Relaxed surfaces of BaLa3Y2HfScO12 (P1)

Miller indices refer to the conventional cell with roughly a = 5.8 Å, b = 6.0 Å, c = 8.4 Å, alpha = 90.0°, beta = 89.8°, gamma = 90.0°. A slab's termination, or an adsorbate's site, needn't be the most stable one. Unless it was free, the lattice is the bulk crystal's, which may come from another functional.

A (001) slab (2 Ba, 2 Hf, 6 La, 24 O, 2 Sc and 4 Y atoms), relaxed in r2SCAN with the first 18 atoms held:
40
Lattice="5.8418 0 0 -0.0042 5.9864 0 0 0 31.0016" pbc="T T F"
Y 4.419 2.963 12.539
Sc 1.464 5.905 12.499
O 5.643 1.118 12.749
O 0.494 4.04 12.924
O 1.883 0.225 14.541
La 1.418 2.588 14.571
Ba 4.457 5.745 14.586
O 3.785 2.979 14.736
O 0.325 3.985 16.265
O 5.615 1.232 16.387
Hf 4.448 2.908 16.743
Y 1.502 5.865 16.723
O 2.812 1.68 17.256
O 3.309 4.591 17.265
O 5.06 2.706 18.735
O 0.84 5.552 18.845
La 4.386 0.191 18.879
La 1.584 3.154 18.883
O 5.425 1.153 8.231
O 0.272 4.041 8.164
Y 1.373 5.946 8.387
Hf 4.533 2.941 8.539
O 3.168 4.509 8.933
O 2.804 1.645 8.996
La 4.324 0.183 10.402
O 5.012 2.795 10.427
La 1.607 3.202 10.438
O 0.877 5.665 10.477
O 3.202 4.764 12.048
O 2.626 1.694 12.128
O 3.229 4.763 20.495
O 2.564 1.705 20.566
Y 4.49 2.919 20.896
Sc 1.424 5.824 20.878
O 5.545 0.974 21.119
O 0.529 3.979 21.302
La 1.664 2.478 22.729
O 1.81 0.234 22.944
Ba 4.33 5.682 22.942
O 3.825 2.966 23.052

A (11-2) slab (4 Ba, 4 Hf, 12 La, 48 O, 4 Sc and 8 Y atoms), relaxed in r2SCAN with the first 32 atoms held:
80
Lattice="8.3674 0 0 0.147 11.818 0 0 0 27.1487" pbc="T T F"
O 5.283 5.047 11.659
La 5.204 7.879 11.918
Ba 1.053 8.032 12.05
O 5.316 11.731 11.963
Sc 3.259 5.121 12.087
Y 7.457 5.191 12.101
O 1.302 10.617 12.09
Hf 3.316 11.107 12.076
Y 7.49 11.063 12.061
La 1.264 2.429 12.195
La 5.555 2.381 12.151
O 1.232 5.06 12.745
O 3.5 3.21 13.03
O 7.72 1.171 13.237
O 3.83 9.386 13.194
O 6.888 6.963 13.332
O 2.739 0.35 13.817
O 6.883 3.86 13.838
O 3.681 6.24 13.888
O 7.475 9.88 13.965
O 1.201 8 14.618
O 1.088 2.865 14.922
La 1.123 10.832 14.877
O 5.44 1.751 15.049
Y 3.261 2.197 15.02
Hf 7.455 2.241 15.035
Sc 7.545 8.073 15.045
Ba 5.339 10.984 15.008
La 1.473 5.333 15.11
Y 3.375 8.143 15.059
La 5.55 5.381 15.154
O 5.518 8.012 15.703
O 2.746 6.062 8.12
O 7.36 4.005 8.228
O 7.001 9.976 8.182
O 3.28 0.083 8.262
O 1.009 2.03 8.722
La 0.978 4.914 8.982
Ba 5.214 5.085 8.997
Y 3.151 7.911 9.09
Y 3.127 2.071 9.153
Sc 7.441 2.296 9.242
O 5.419 7.692 9.21
Hf 7.371 8.366 9.225
O 1.07 8.767 9.166
La 1.367 11.205 9.205
La 5.42 11.226 9.288
O 5.34 2.055 9.605
O 7.582 0.301 10.087
O 7.895 6.449 10.175
O 2.647 3.896 10.403
O 3.621 9.937 10.355
O 2.602 0.905 10.906
O 6.993 9.208 10.946
O 7.728 3.249 11.015
O 3.167 6.918 11.005
O 7.79 6.194 16.026
O 7.954 0.527 16.126
O 3.606 4.137 16.123
O 2.913 9.986 16.135
O 7.009 3.429 16.731
O 2.769 6.772 16.776
O 7.944 9.31 16.762
O 3.233 0.989 17.019
O 5.317 5.799 17.813
O 5.494 10.909 17.8
La 5.346 2.008 17.851
Hf 3.408 5.016 17.87
Sc 3.373 10.833 17.884
O 1.351 4.788 18.036
Y 7.575 5.333 17.984
La 1.351 8.32 18.039
La 5.676 8.27 18.026
Y 7.706 11.251 17.986
Ba 1.254 2.154 18.274
O 1.422 10.834 18.503
O 3.582 8.945 18.71
O 7.201 1.332 18.927
O 3.798 3.388 18.898
O 7.737 7.302 18.881

A (100) slab (2 Ba, 2 Hf, 6 La, 24 O, 2 Sc and 4 Y atoms), relaxed in r2SCAN with the first 16 atoms held:
40
Lattice="5.9864 0 0 -0.0488 8.3654 0 0 0 26.9709" pbc="T T F"
O 3.026 4.313 11.366
La 0.286 0.093 11.949
Y 3.009 2.118 12.008
Ba 5.79 4.165 12.04
Hf 2.954 6.323 12.02
O 2.751 8.316 12.625
O 1.163 2.333 13.229
O 1.277 5.971 13.188
O 4.029 5.851 13.742
O 4.084 2.51 13.924
O 5.645 0.068 14.248
La 2.632 4.161 14.84
Sc 5.948 2.089 14.897
Y 5.908 6.313 14.919
La 3.246 0.108 14.991
O 0.269 4.133 15.304
O 3.909 2.244 8.329
O 3.71 6.128 8.337
O 5.747 0.072 8.614
La 2.771 4.107 9.001
La 3.226 0.053 9.096
Sc 5.797 2.029 9.139
O 0.36 4.109 9.084
Y 5.765 6.328 9.093
O 1.694 1.648 10.2
O 1.654 6.827 10.425
O 4.862 1.682 10.881
O 4.682 6.815 10.947
O 1.767 1.704 16.005
O 1.828 6.762 16.04
O 4.665 1.627 16.596
O 4.568 6.638 16.682
O 2.936 4.314 17.584
Hf 2.694 6.394 17.752
Y 2.721 2.006 17.885
Ba 5.798 4.155 17.926
La 5.73 0.02 18.081
O 3.29 8.241 18.469
O 0.951 6.39 18.68
O 0.793 1.931 18.804

A (010) slab (2 Ba, 2 Hf, 6 La, 24 O, 2 Sc and 4 Y atoms), relaxed in r2SCAN with the first 16 atoms held:
40
Lattice="5.8418 0 0 -0.0322 8.3655 0 0 0 27.3671" pbc="T T F"
O 0.743 8.356 11.829
Ba 4.393 4.251 11.997
Y 1.438 2.115 12.129
Sc 1.399 6.339 12.145
O 1.815 4.299 12.464
La 4.285 8.326 12.455
O 5.574 6.096 13.346
O 5.546 2.459 13.481
O 2.744 1.592 13.934
O 2.583 6.829 13.886
La 1.349 4.283 14.826
O 4.991 0.12 14.969
Hf 4.379 2.112 15.159
O 3.717 4.119 15.219
Y 4.351 6.317 15.19
La 1.484 8.34 15.417
O 2.268 6.386 8.23
O 2.496 1.88 8.317
O 4.973 0.141 8.848
La 1.557 4.254 8.971
O 3.925 4.111 9.19
Y 4.245 6.385 9.164
Hf 4.23 2.018 9.274
La 1.407 8.314 9.369
O 0.276 2.515 10.13
O 0.331 5.895 10.245
O 3.142 6.83 10.94
O 3.329 1.624 10.953
O 0.291 2.578 16.174
O 0.446 5.957 16.163
O 3.216 1.625 16.795
O 3.125 6.807 16.983
O 0.974 0.019 17.709
Sc 1.3 6.249 17.964
Y 1.33 2.231 18.057
Ba 4.379 4.266 18.223
O 1.822 4.333 18.302
La 4.536 8.356 18.373
O 5.471 6.396 19.043
O 5.314 2.019 19.1

A (-112) slab (4 Ba, 4 Hf, 12 La, 48 O, 4 Sc and 8 Y atoms), relaxed in r2SCAN with the first 32 atoms held:
80
Lattice="8.3615 0 0 -0.217 11.8705 0 0 0 27.371" pbc="T T F"
O 2.974 11.296 11.621
La 3.224 2.106 11.996
La 7.468 2.185 12.07
Y 0.936 5.185 12.201
Sc 5.057 5.166 12.238
Y 0.772 11.149 12.227
Hf 4.995 11.157 12.206
O 7.132 4.565 12.317
Ba 7.033 8.236 12.346
O 3.045 5.896 12.365
La 2.651 8.245 12.377
O 6.966 11.16 12.883
O 4.584 9.371 13.261
O 1.339 1.209 13.381
O 4.382 3.56 13.488
O 0.469 6.868 13.576
O 1.284 9.631 13.795
O 4.827 0.458 13.873
O 5.43 6.253 14.034
O 1.212 4.068 14.149
O 7.27 2.393 14.569
La 7.303 5.073 14.944
La 3.184 5.153 15.018
Y 5.015 8.152 15.148
Y 5.068 2.246 15.175
Hf 0.929 2.254 15.154
Sc 0.774 8.133 15.185
O 2.849 7.532 15.264
O 7.123 8.864 15.312
Ba 2.75 11.203 15.294
La 6.729 11.213 15.324
O 2.9 2.257 15.831
O 5.457 5.975 8.237
O 5.36 0.127 8.277
O 0.929 4.101 8.405
O 1.099 10.25 8.431
O 7.278 8.571 8.846
La 7.089 11.03 9.104
Y 5.164 2.107 9.243
Ba 2.988 5.305 9.232
Y 5.214 7.886 9.233
La 3.12 11.105 9.232
La 7.221 5.102 9.327
O 2.962 8.219 9.349
Hf 0.893 8.43 9.32
O 2.933 1.615 9.384
Sc 0.963 2.411 9.358
O 7.223 2.714 9.503
O 0.662 6.522 10.243
O 5.324 10.026 10.424
O 0.292 0.519 10.458
O 4.613 3.813 10.615
O 5.551 6.716 10.943
O 5.462 1.051 11.124
O 0.78 9.267 11.057
O 1.249 3.239 11.155
O 0.565 0.468 16.192
O 5.318 4.224 16.203
O 4.723 9.986 16.289
O 0.103 6.515 16.352
O 5.632 0.837 16.804
O 0.508 3.478 16.821
O 1.176 9.355 16.91
O 5.24 7.003 17.113
O 2.971 5.438 17.69
La 2.922 8.048 17.936
Hf 5.051 5.062 17.963
La 7.18 8.213 17.971
Y 0.7 5.394 18.082
O 7.002 10.601 18.087
Sc 4.881 10.862 18.052
Y 0.733 11.274 18.108
O 2.963 11.673 18.068
La 2.85 2.142 18.21
Ba 7.096 2.282 18.413
O 6.935 5.176 18.608
O 4.648 3.369 18.946
O 0.815 7.377 18.946
O 4.584 9.157 18.972
O 0.959 1.315 19.134

A (1-12) slab (4 Ba, 4 Hf, 12 La, 48 O, 4 Sc and 8 Y atoms), relaxed in r2SCAN with the first 31 atoms held:
80
Lattice="8.3615 0 0 0.1921 11.7897 0 0 0 27.5348" pbc="T T F"
O 3.042 6.538 11.737
La 3.212 3.911 12.245
La 7.455 3.837 12.325
Sc 0.966 6.617 12.337
O 2.887 0.077 12.396
Y 5.056 0.733 12.386
Hf 0.917 0.754 12.393
Y 5.207 6.654 12.357
La 2.843 9.426 12.449
Ba 7.225 9.456 12.44
O 7.257 1.339 12.532
O 7.315 6.49 13.068
O 1.34 4.822 13.425
O 4.776 8.542 13.575
O 0.724 10.877 13.565
O 4.369 2.419 13.7
O 1.476 8.008 13.835
O 4.74 5.279 14.04
O 1.2 1.759 14.208
O 5.597 11.369 14.316
O 7.12 3.591 14.704
La 7.29 0.964 15.213
La 3.172 0.89 15.292
Y 0.924 3.707 15.324
Sc 5.045 3.67 15.305
Ba 2.942 6.509 15.408
La 6.921 6.479 15.417
O 7.158 8.92 15.364
Y 0.965 9.576 15.353
Hf 5.187 9.597 15.361
O 3.167 10.181 15.5
O 5.537 11.502 8.417
O 0.809 1.587 8.507
O 5.388 5.583 8.512
O 1.281 7.36 8.511
O 7.304 9.173 8.946
La 7.357 6.815 9.249
Ba 3 0.525 9.371
La 7.101 0.741 9.421
Y 0.956 3.49 9.407
La 3.309 6.769 9.396
Y 1.061 9.403 9.365
O 7.078 3.204 9.47
Hf 5.185 3.875 9.544
Sc 5.405 9.779 9.451
O 3.1 4.217 9.58
O 3.295 9.47 9.638
O 5.488 7.767 10.444
O 4.746 2.065 10.54
O 0.251 5.353 10.718
O 0.753 11.355 10.665
O 5.726 10.875 11.049
O 0.882 8.339 11.189
O 5.438 4.714 11.284
O 1.25 2.565 11.365
O 3.044 3.61 15.974
O 5.353 1.85 16.346
O 0.544 5.612 16.465
O 4.878 7.874 16.457
O 0.306 11.305 16.543
O 5.62 5.081 16.856
O 5.473 10.687 17.129
O 0.607 2.414 17.182
O 1.342 8.368 17.255
O 2.833 0.533 17.811
La 3.113 9.803 18.146
Sc 0.681 0.529 18.164
O 2.966 6.178 18.227
Hf 0.884 6.508 18.188
Y 5.032 0.911 18.27
La 2.732 3.69 18.33
Y 5.082 6.882 18.344
La 7.344 9.697 18.302
O 7.346 7.218 18.411
Ba 7.053 3.581 18.543
O 7.114 0.687 18.789
O 1.059 10.526 19.103
O 4.567 2.827 19.191
O 4.913 8.836 19.202
O 0.803 4.845 19.254

A (11-1) slab (3 Ba, 3 Hf, 9 La, 36 O, 3 Sc and 6 Y atoms), relaxed in r2SCAN with the first 23 atoms held:
60
Lattice="8.3674 0 0 -4.1389 9.3464 0 0 0 27.3601" pbc="T T F"
O 1.088 1.12 11.553
O 3.681 4.649 11.641
O 3.83 7.853 11.979
La 1.473 3.402 12.513
La 5.55 3.434 12.57
O 1.201 6.087 12.89
O -0.893 8.077 12.866
O 3.638 1.91 13.16
Sc -0.822 6.021 13.319
O 7.025 0.948 13.45
Y 3.375 6.083 13.354
O -0.581 3.91 13.609
O 5.518 5.755 13.924
La 1.123 8.691 14.032
Ba -3.028 8.794 14.205
O 2.802 4.271 14.581
O 1.359 1.887 15.062
O 2.807 7.374 15.083
Y -0.82 2.319 15.176
Hf 3.374 2.356 15.204
O 5.374 2.984 15.294
O -0.401 6.513 15.382
O 3.888 0.37 15.719
O -0.667 2.491 8.111
La 5.749 1.564 8.944
La 1.17 1.349 9.012
O 5.363 3.94 9.131
O 3.291 6.061 9.185
O 7.715 0.01 9.525
Y -0.862 4.124 9.597
O -1.735 8.61 9.625
O 3.471 1.985 9.664
Sc 3.401 4.153 9.702
O 1.307 3.865 10.035
La 5.149 6.95 10.207
Ba 1.236 6.908 10.429
O 6.979 2.44 10.883
O 5.441 0.1 11.155
O -1.369 5.59 11.152
Y 3.255 0.404 11.402
Hf 7.48 0.458 11.53
La 5.788 5.347 16.352
La 1.332 5.418 16.468
O 7.522 0.568 16.599
O -2.905 7.881 16.645
O -0.441 3.66 16.867
Sc 3.377 7.899 16.907
O 3.088 2.897 17.2
Y -0.742 8.003 17.338
O 3.638 5.827 17.417
O 1.469 7.733 17.517
La 1.22 1.372 17.85
O -1.004 5.94 18.071
Ba 5.462 1.249 18.153
O 2.978 0.291 18.67
O 5.592 3.859 18.848
Hf -0.693 4.021 18.812
Y 3.463 4.277 18.803
O 1.307 4.372 18.991
O -0.503 2.073 19.212

A (110) slab (6 Ba, 6 Hf, 18 La, 72 O, 6 Sc and 12 Y atoms), relaxed in r2SCAN with the first 48 atoms held:
120
Lattice="8.3655 0 0 0.1148 16.7344 0 0 0 28.3384" pbc="T T F"
O 8.3 1.485 11.911
O 8.358 9.852 11.911
O 1.595 7.125 11.987
O 6.87 7.29 11.973
O 1.653 15.492 11.987
O 6.927 15.657 11.973
O 4.131 5.15 12.079
O 4.189 13.518 12.079
La 4.145 3.135 13.397
La 4.203 11.502 13.397
O 5.828 1.36 13.593
O 1.604 4.676 13.63
Ba 4.188 7.286 13.598
O 5.885 9.728 13.593
O 1.662 13.043 13.63
Ba 4.246 15.653 13.598
O 2.486 1.462 13.748
O 2.544 9.829 13.748
O 6.841 4.74 13.764
O 6.899 13.107 13.764
La 0.089 2.817 13.917
La 0.114 6.894 13.852
La 0.146 11.184 13.917
La 0.171 15.261 13.852
O 0.035 0.581 15.06
O 0.092 8.948 15.06
O 4.318 4.508 15.365
O 2.349 7.15 15.39
O 4.375 12.875 15.365
O 2.406 15.518 15.39
O 5.985 7.025 15.455
O 6.043 15.392 15.455
Sc 2.054 0.808 15.745
Y 6.279 0.834 15.75
Sc 2.112 9.175 15.745
Y 6.336 9.202 15.75
Y 2.123 4.977 15.804
Hf 6.328 5.008 15.792
Y 2.18 13.345 15.804
Hf 6.385 13.375 15.792
O 8.323 5.566 16.091
O 8.38 13.933 16.091
O 1.56 2.839 16.167
O 6.835 3.004 16.153
O 1.618 11.206 16.167
O 6.892 11.371 16.153
O 4.096 0.865 16.259
O 4.154 9.232 16.259
O 4.199 0.882 7.956
La 4.283 15.899 9.139
Ba 4.183 2.925 9.193
Ba 4.198 12.103 9.343
O 5.894 14.06 9.42
O 2.426 5.808 9.547
O 5.912 5.842 9.455
La 4.158 7.118 9.451
O 1.524 8.994 9.524
O 2.505 14.126 9.535
O 1.422 0.609 9.579
O 6.945 0.619 9.683
O 6.969 9.06 9.651
La 0.204 15.493 9.826
La 0.053 2.555 9.865
La 0.096 7.147 9.899
La 0.121 10.975 9.893
O 0.067 4.805 10.849
O 0.12 13.152 10.887
O 6.047 2.915 11.082
O 2.297 3.028 11.063
O 6.001 11.3 11.14
O 2.39 11.42 11.074
O 4.296 0.499 11.18
O 4.351 8.703 11.199
Sc 2.066 5.032 11.531
Y 6.321 5.07 11.545
Sc 2.13 13.473 11.534
Y 6.371 13.508 11.535
Hf 6.273 0.884 11.613
Y 2.223 9.251 11.638
Hf 6.3 9.275 11.603
Y 2.147 0.863 11.66
La 4.214 15.699 17.649
O 1.82 0.284 17.803
O 5.822 5.373 17.782
La 4.15 7.21 17.767
O 1.698 8.905 17.848
O 5.828 13.716 17.811
O 6.534 0.189 17.856
Ba 4.15 2.996 17.948
O 2.56 5.453 17.879
O 6.814 8.972 17.896
Ba 4.209 11.258 17.858
O 2.713 13.756 17.913
La 0.169 10.958 18.052
La 0.242 15.483 18.084
La 0.087 2.824 18.203
La 0.132 6.951 18.244
O 0.101 13.226 19.162
O 0.045 4.846 19.317
O 4.256 0.586 19.435
O 2.05 2.888 19.55
O 4.33 8.887 19.465
O 6.315 2.715 19.588
O 2.302 11.368 19.674
Sc 2.001 13.348 19.706
Hf 6.286 0.653 19.765
O 8.319 0.773 19.753
Sc 2.212 5.014 19.838
Hf 6.381 9.125 19.809
O 6.102 11.222 19.771
Y 6.462 13.364 19.82
Y 6.196 4.993 19.946
Y 2.129 0.706 20.008
O 1.774 7 20.006
O 6.651 7.154 20.018
Y 2.156 9.108 20.033
O 8.353 9.534 20.064
O 4.115 4.973 20.24
O 2.037 15.259 20.17
O 6.446 15.446 20.345

A (001) slab (4 Ba, 4 Hf, 12 La, 48 O, 4 Sc and 8 Y atoms), relaxed in r2SCAN with the first 46 atoms held:
80
Lattice="5.9864 0 0 0.0083 11.6836 0 0 0 32.726" pbc="T T F"
La 0.241 1.488 12.238
La 3.206 4.287 12.242
O 5.605 5.03 12.204
La 0.245 7.329 12.238
La 3.21 10.129 12.242
O 5.609 10.872 12.204
O 4.752 2.656 13.716
O 1.665 3.189 13.744
O 4.756 8.497 13.716
O 1.669 9.031 13.744
Sc 5.908 4.374 14.223
Sc 5.912 10.216 14.223
Y 2.964 1.42 14.263
Y 2.968 7.262 14.263
O 1.118 0.198 14.474
O 1.123 6.04 14.474
O 4.043 5.345 14.648
O 4.048 11.187 14.648
Ba 5.746 1.38 16.31
O 0.228 3.958 16.265
La 2.591 4.422 16.295
Ba 5.75 7.222 16.31
O 0.232 9.8 16.265
La 2.595 10.264 16.295
O 2.981 2.054 16.461
O 2.985 7.896 16.461
O 3.988 5.514 17.99
O 3.993 11.356 17.99
O 1.232 0.226 18.111
O 1.236 6.068 18.111
Y 5.868 4.336 18.447
Y 5.872 10.177 18.447
Hf 2.909 1.392 18.468
Hf 2.913 7.234 18.468
O 4.593 2.53 18.989
O 1.683 3.028 18.98
O 4.597 8.372 18.989
O 1.687 8.87 18.98
O 2.707 0.78 20.459
O 2.711 6.622 20.459
La 0.192 1.455 20.604
La 3.157 4.255 20.607
O 5.556 4.998 20.57
La 0.197 7.297 20.604
La 3.161 10.097 20.607
O 5.56 10.84 20.57
Ba 5.726 7.346 7.99
O 0.367 9.714 7.953
O 3.108 7.938 8.105
La 2.558 10.108 8.292
O 1.353 0.319 9.643
O 4.219 5.646 9.616
O 4.025 11.493 9.603
O 1.154 6.232 9.821
Hf 2.99 7.177 10.026
Y 5.878 10.347 10.028
Y 5.95 4.41 10.187
Hf 2.952 1.415 10.258
O 4.668 8.472 10.548
O 1.858 9.078 10.457
O 4.558 2.669 10.655
O 1.676 3.014 10.671
O 2.766 0.809 12.091
O 2.762 6.678 12.059
O 4.622 8.546 21.943
O 1.552 8.943 21.975
O 4.728 2.61 22.095
O 1.708 3.195 22.169
Sc 5.878 10.235 22.431
Sc 5.798 4.444 22.643
Y 2.922 7.254 22.558
O 0.952 0.245 22.75
Y 2.932 1.217 22.717
O 1.117 6.033 22.82
O 3.93 5.335 22.904
O 4.221 11.184 23.047
La 2.431 4.186 24.351
Ba 5.646 1.458 24.635
O 0.204 3.857 24.561
O 3.017 2.096 24.726
